Relaxed crystal structures

Ba2SiO4 (P-3m1), relaxed in r2SCAN:
{"group": "P-3m1", "cell": {"a": 5.897, "c": 7.938}, "sites": [["Ba", "1a", 0, 0, 0], ["Ba", "1b", 0, 0, 0.5], ["Ba", "2d", "1/3", "2/3", 0.7979], ["Si", "2d", "1/3", "2/3", 0.2965], ["O", "2d", "1/3", "2/3", 0.5003], ["O", "6i", 0.1832, 0.8168, 0.2225]]}

Lu2BeO4 (P21/m), relaxed in r2SCAN:
{"group": "P2_1/m", "cell": {"a": 5.673, "b": 3.429, "c": 8.961, "beta": 97.32}, "sites": [["Lu", "2e", 0.2501, 0.25, 0.0352], ["Lu", "2e", 0.16, 0.75, 0.3713], ["Be", "2e", 0.6458, 0.25, 0.2805], ["O", "2e", 0.6341, 0.25, 0.1071], ["O", "2e", 0.0787, 0.75, 0.1285], ["O", "2e", 0.3954, 0.25, 0.3368], ["O", "2e", 0.8862, 0.25, 0.3841]]}

Lu2BeO4 (P21), relaxed in r2SCAN:
{"group": "P2_1", "cell": {"a": 5.069, "b": 5.213, "c": 5.922, "beta": 89.52}, "sites": [["Lu", "2a", 0.7183, 0.27, 0.4658], ["Lu", "2a", 0.2807, 0.2638, 0.9059], ["Be", "2a", 0.2166, 0.296, 0.3178], ["O", "2a", 0.4061, 1.0423, 0.2544], ["O", "2a", 0.4347, 0.5137, 0.2547], ["O", "2a", 0.1303, 0.3284, 0.5735], ["O", "2a", 0.9623, 0.3288, 0.1569]]}

La2BeO4 (P21/m), relaxed in r2SCAN:
{"group": "P2_1/m", "cell": {"a": 5.322, "b": 5.454, "c": 6.603, "beta": 90.1}, "sites": [["La", "2e", 0.2223, 0.25, 0.4751], ["La", "2e", 0.7756, 0.25, 0.9035], ["Be", "2e", 0.7261, 0.25, 0.3049], ["O", "2e", 0.4678, 0.25, 0.1712], ["O", "2e", 0.6713, 0.25, 0.5459], ["O", "4f", 0.0897, 0.5174, 0.7581]]}

Mg2HfO4 (Fd-3m), relaxed in r2SCAN:
{"group": "Fd-3m", "origin": 2, "cell": {"a": 8.603}, "sites": [["Mg", "16c", 0, 0, 0], ["Hf", "8b", 0.375, 0.375, 0.375], ["O", "32e", 0.2433, 0.2433, 0.2433]]}

Lu2BeO4 (Cmc21), relaxed in r2SCAN:
{"group": "Cmc2_1", "cell": {"a": 11.167, "b": 5.318, "c": 5.492}, "sites": [["Lu", "8b", 0.1544, 0.2055, 0], ["Be", "4a", 0, 0.3524, 0.3718], ["O", "4a", 0, 0.0653, 0.3526], ["O", "4a", 0, 0.4676, 0.0917], ["O", "8b", 0.2336, 0.4976, 0.7519]]}
